Relaxed structures: Pm-3m Ca3BiN(110) on P-4m2 InGaP2(100) [zincblende (110)]

2 cells of Ca3BiN(110) on 3 of InGaP2(100), with [1-10] along [011]; the film is strained by +1.4% and +0.1% in the plane and −0.2% along its normal. The learned potential PET-MAD placed the film on the substrate, for up to three pairs of terminations. DFT then relaxed up to 6 Å on each side of the interface, with the rest of the substrate held and the rest of the film rigid, and the same atoms of each slab alone.

The interface (14 Bi, 42 Ca, 18 Ga, 18 In, 14 N and 36 P atoms), relaxed in r2SCAN+rVV10:
142
Lattice="3.9847 5.7092 0 -7.9693 5.7092 0 0 0 60.48" pbc="T T F"
P -0.005 1.449 6.617
P -3.989 7.159 6.617
P -0.005 7.159 6.617
Ga -1.996 2.497 7.311
Ga -5.981 8.206 7.311
Ga -1.996 8.206 7.311
In 0.002 0.016 8.754
In -3.983 5.725 8.754
In 0.002 5.725 8.754
P -1.992 4.179 8.928
P 1.992 4.179 8.928
P -1.992 9.888 8.928
P 0.002 1.523 10.838
P -3.983 7.232 10.838
P 0.002 7.232 10.838
Ga -1.99 2.837 10.902
Ga -5.975 8.547 10.902
Ga -1.99 8.547 10.902
In 0 0 12.86
P -1.992 4.161 12.86
P 1.992 4.161 12.86
In -3.985 5.709 12.86
In 0 5.709 12.86
P -1.992 9.87 12.86
P 0 1.548 14.853
Ga -1.992 2.855 14.853
Ga 1.992 2.855 14.853
P -3.985 7.257 14.853
P 0 7.257 14.853
Ga -1.992 8.564 14.853
In 0 0 16.845
P -1.992 4.161 16.845
P 1.992 4.161 16.845
In -3.985 5.709 16.845
In 0 5.709 16.845
P -1.992 9.87 16.845
P 0 1.548 18.837
Ga -1.992 2.855 18.837
Ga 1.992 2.855 18.837
P -3.985 7.257 18.837
P 0 7.257 18.837
Ga -1.992 8.564 18.837
In 0 0 20.83
P -1.992 4.161 20.83
P 1.992 4.161 20.83
In -3.985 5.709 20.83
In 0 5.709 20.83
P -1.992 9.87 20.83
P 0 1.548 22.822
Ga -1.992 2.855 22.822
Ga 1.992 2.855 22.822
P -3.985 7.257 22.822
P 0 7.257 22.822
Ga -1.992 8.564 22.822
P 2.036 4.234 24.695
P -2.005 4.128 24.815
P -1.978 9.929 24.789
In 0.037 0.098 24.93
In -3.946 5.75 24.866
In -0.02 5.724 24.883
Ga -5.83 8.696 26.676
Ga -2.079 2.803 26.778
Ga -1.975 8.694 26.783
P 0.121 1.766 26.91
P -3.909 7.307 26.9
P -0.118 7.192 26.998
P 2.304 4.933 27.925
P -6.037 4.372 28.765
In 0.016 5.016 28.756
P -2.148 3.824 28.862
In -3.857 5.74 28.939
In 0.297 0.598 29.177
Ca -0.727 7.941 29.943
Ca -5.036 9.644 30.338
N -0.014 0.273 31.345
Ca -1.816 2.083 31.402
Ca -5.751 4.682 31.635
Bi -3.681 7.249 31.65
N -3.914 3.162 31.819
Bi 0.221 4.804 31.807
Ca 1.217 1.942 33.201
Ca -2.812 4.643 33.294
Ca 3.115 4.865 33.418
Ca -0.781 7.48 33.395
N 2.163 3.268 34.979
Bi -5.863 4.701 35.038
Ca -3.82 7.517 35.045
Bi -1.782 1.855 35.067
Ca 0.134 4.677 35.112
N -1.841 6.095 35.121
Ca 1.15 1.824 36.769
Ca -2.834 4.679 36.769
Ca 3.143 4.679 36.769
Ca -0.842 7.534 36.769
N 0.154 0.397 38.49
Ca -1.838 1.825 38.49
N -3.83 3.252 38.49
Ca -5.823 4.679 38.49
Bi 0.154 4.679 38.49
Bi -3.83 7.534 38.49
Ca 1.15 1.824 40.211
Ca -2.834 4.679 40.211
Ca 3.143 4.679 40.211
Ca -0.842 7.534 40.211
Bi -1.838 1.825 41.932
N 2.147 3.252 41.932
Bi -5.823 4.679 41.932
Ca 0.154 4.679 41.932
N -1.838 6.106 41.932
Ca -3.83 7.534 41.932
Ca 1.15 1.824 43.653
Ca -2.834 4.679 43.653
Ca 3.143 4.679 43.653
Ca -0.842 7.534 43.653
N 0.154 0.397 45.375
Ca -1.838 1.825 45.375
N -3.83 3.252 45.375
Ca -5.823 4.679 45.375
Bi 0.154 4.679 45.375
Bi -3.83 7.534 45.375
Ca 1.15 1.824 47.096
Ca -2.834 4.679 47.096
Ca 3.143 4.679 47.096
Ca -0.842 7.534 47.096
Bi -1.801 1.869 48.782
N 2.143 3.248 48.781
Bi -5.786 4.723 48.782
Ca 0.144 4.666 48.798
N -1.842 6.103 48.781
Ca -3.841 7.521 48.798
Ca 3.192 4.748 50.37
Ca -0.793 7.603 50.37
Ca 1.211 1.916 50.691
Ca -2.774 4.771 50.691
N 0.07 0.267 52.192
Ca -1.744 1.953 52.222
N -3.915 3.121 52.192
Ca -5.729 4.808 52.222
Bi 0.198 4.757 52.221
Bi -3.787 7.612 52.221
Ca 3.056 4.562 53.555
Ca -0.929 7.417 53.555

The strained slab of Pm-3m Ca3BiN(110) alone (14 Bi, 42 Ca and 14 N atoms), relaxed in r2SCAN+rVV10:
70
Lattice="3.9847 5.7092 0 -7.9693 5.7092 0 0 0 38.4" pbc="T T F"
Ca 3.093 4.623 7.577
Ca -0.892 7.478 7.577
N 0.113 0.334 8.931
Ca -1.701 2.018 8.912
N -3.872 3.189 8.931
Bi 0.251 4.84 8.897
Ca -5.686 4.872 8.912
Bi -3.734 7.694 8.897
Ca 1.265 1.992 10.436
Ca -2.72 4.846 10.436
Ca 3.245 4.823 10.753
Ca -0.74 7.678 10.753
Bi -1.752 1.942 12.322
N 2.199 3.326 12.325
Ca 0.197 4.741 12.332
Bi -5.736 4.797 12.322
N -1.786 6.181 12.325
Ca -3.788 7.596 12.332
Ca 1.204 1.899 14.038
Ca -2.78 4.753 14.038
Ca 3.197 4.753 14.038
Ca -0.788 7.608 14.038
N 0.208 0.471 15.759
Ca -1.784 1.899 15.759
N -3.776 3.326 15.759
Ca -5.769 4.753 15.759
Bi 0.208 4.753 15.759
Bi -3.776 7.608 15.759
Ca 1.204 1.899 17.481
Ca -2.78 4.753 17.481
Ca 3.197 4.753 17.481
Ca -0.788 7.608 17.481
Bi -1.784 1.899 19.202
N 2.201 3.326 19.202
Bi -5.769 4.753 19.202
Ca 0.208 4.753 19.202
N -1.784 6.18 19.202
Ca -3.776 7.608 19.202
Ca 1.204 1.899 20.923
Ca -2.78 4.753 20.923
Ca 3.197 4.753 20.923
Ca -0.788 7.608 20.923
N 0.208 0.471 22.644
Ca -1.784 1.899 22.644
N -3.776 3.326 22.644
Ca -5.769 4.753 22.644
Bi 0.208 4.753 22.644
Bi -3.776 7.608 22.644
Ca 1.204 1.899 24.365
Ca -2.78 4.753 24.365
Ca 3.197 4.753 24.365
Ca -0.788 7.608 24.365
Bi -1.747 1.943 26.051
N 2.197 3.322 26.051
Ca 0.198 4.74 26.068
Bi -5.732 4.797 26.051
N -1.788 6.177 26.051
Ca -3.787 7.595 26.068
Ca 3.246 4.822 27.64
Ca -0.739 7.677 27.64
Ca 1.265 1.99 27.961
Ca -2.72 4.845 27.961
N 0.124 0.341 29.462
Ca -1.69 2.027 29.492
N -3.861 3.195 29.462
Bi 0.252 4.832 29.491
Ca -5.675 4.882 29.492
Bi -3.733 7.686 29.491
Ca 3.11 4.636 30.825
Ca -0.875 7.491 30.825

The interface (14 Bi, 42 Ca, 18 Ga, 18 In, 14 N and 36 P atoms), relaxed in r2SCAN+rVV10:
142
Lattice="3.9847 5.7092 0 -7.9693 5.7092 0 0 0 60.48" pbc="T T F"
P -1.998 3.951 6.515
P 1.987 3.951 6.515
P -1.998 9.66 6.515
In -3.991 5.305 7.082
In -0.006 5.305 7.082
In -3.991 11.014 7.082
Ga -1.99 2.845 8.625
Ga -5.975 8.554 8.625
Ga -1.99 8.554 8.625
P 0.001 1.534 8.655
P -3.984 7.243 8.655
P 0.001 7.243 8.655
P -1.993 4.134 10.655
P 1.992 4.134 10.655
In -3.984 5.697 10.687
In 0.001 5.697 10.687
P -1.993 9.843 10.655
In -3.984 11.406 10.687
P 0 1.548 12.656
Ga -1.992 2.855 12.656
Ga 1.992 2.855 12.656
P -3.985 7.257 12.656
P 0 7.257 12.656
Ga -1.992 8.564 12.656
In 0 0 14.648
P -1.992 4.161 14.648
P 1.992 4.161 14.648
In -3.985 5.709 14.648
In 0 5.709 14.648
P -1.992 9.87 14.648
P 0 1.548 16.64
Ga -1.992 2.855 16.64
Ga 1.992 2.855 16.64
P -3.985 7.257 16.64
P 0 7.257 16.64
Ga -1.992 8.564 16.64
In 0 0 18.633
P -1.992 4.161 18.633
P 1.992 4.161 18.633
In -3.985 5.709 18.633
In 0 5.709 18.633
P -1.992 9.87 18.633
P 0 1.548 20.625
Ga -1.992 2.855 20.625
Ga 1.992 2.855 20.625
P -3.985 7.257 20.625
P 0 7.257 20.625
Ga -1.992 8.564 20.625
In 0 0 22.618
P -1.992 4.161 22.618
P 1.992 4.161 22.618
In -3.985 5.709 22.618
In 0 5.709 22.618
P -1.992 9.87 22.618
Ga -2.004 8.526 24.524
P -0.015 1.51 24.649
Ga -1.973 2.83 24.566
P -4.012 7.265 24.601
Ga 1.952 2.882 24.69
P 0.008 7.236 24.66
P -2.051 9.982 26.387
P -1.926 4.185 26.523
In -3.955 5.671 26.566
In 0.071 5.735 26.738
In 3.86 5.733 26.727
P 1.958 4.049 26.828
Ga -2.097 8.247 27.852
Ga -1.95 2.627 28.252
P -3.926 7.044 28.649
P -0.083 7.433 28.763
P -0.139 1.303 28.916
Ga -5.995 8.252 28.906
Ca 1.305 5.638 30.551
Ca -2.635 8.063 30.889
Bi -5.673 8.544 31.803
Ca -7.551 5.645 31.858
Ca -3.526 2.834 31.973
Bi -1.577 5.473 32.179
N 2.225 6.868 32.157
N -1.744 9.69 32.167
Ca -0.643 2.7 33.62
Ca -4.59 5.593 33.578
Ca 1.325 5.583 33.85
Ca -2.536 8.475 33.974
Bi -3.642 2.668 35.531
N 0.343 4.051 35.504
Bi -7.635 5.54 35.453
Ca -1.687 5.465 35.484
N -3.699 6.963 35.471
Ca -5.679 8.349 35.548
Ca -0.685 2.643 37.205
Ca -4.67 5.497 37.205
Ca 1.307 5.497 37.205
Ca -2.677 8.352 37.205
N -1.681 1.215 38.926
Ca -3.674 2.643 38.926
N -5.666 4.07 38.926
Ca -7.658 5.497 38.926
Bi -1.681 5.497 38.926
Bi -5.666 8.352 38.926
Ca -0.685 2.643 40.647
Ca -4.67 5.497 40.647
Ca 1.307 5.497 40.647
Ca -2.677 8.352 40.647
Bi -3.674 2.643 42.368
N 0.311 4.07 42.368
Bi -7.658 5.497 42.368
Ca -1.681 5.497 42.368
N -3.674 6.925 42.368
Ca -5.666 8.352 42.368
Ca -0.685 2.643 44.089
Ca -4.67 5.497 44.089
Ca 1.307 5.497 44.089
Ca -2.677 8.352 44.089
N -1.681 1.215 45.811
Ca -3.674 2.643 45.811
N -5.666 4.07 45.811
Ca -7.658 5.497 45.811
Bi -1.681 5.497 45.811
Bi -5.666 8.352 45.811
Ca -0.685 2.643 47.532
Ca -4.67 5.497 47.532
Ca 1.307 5.497 47.532
Ca -2.677 8.352 47.532
Bi -3.637 2.687 49.218
N 0.308 4.066 49.217
Bi -7.621 5.542 49.218
Ca -1.691 5.484 49.234
N -3.677 6.921 49.217
Ca -5.676 8.339 49.234
Ca 1.357 5.566 50.806
Ca -2.628 8.421 50.806
Ca -0.625 2.734 51.127
Ca -4.609 5.589 51.127
N 2.219 6.794 52.628
N -1.766 9.649 52.628
Ca -3.58 2.772 52.658
Ca -7.565 5.626 52.658
Bi -1.638 5.576 52.657
Bi -5.622 8.43 52.657
Ca 1.22 5.381 53.991
Ca -2.764 8.235 53.991
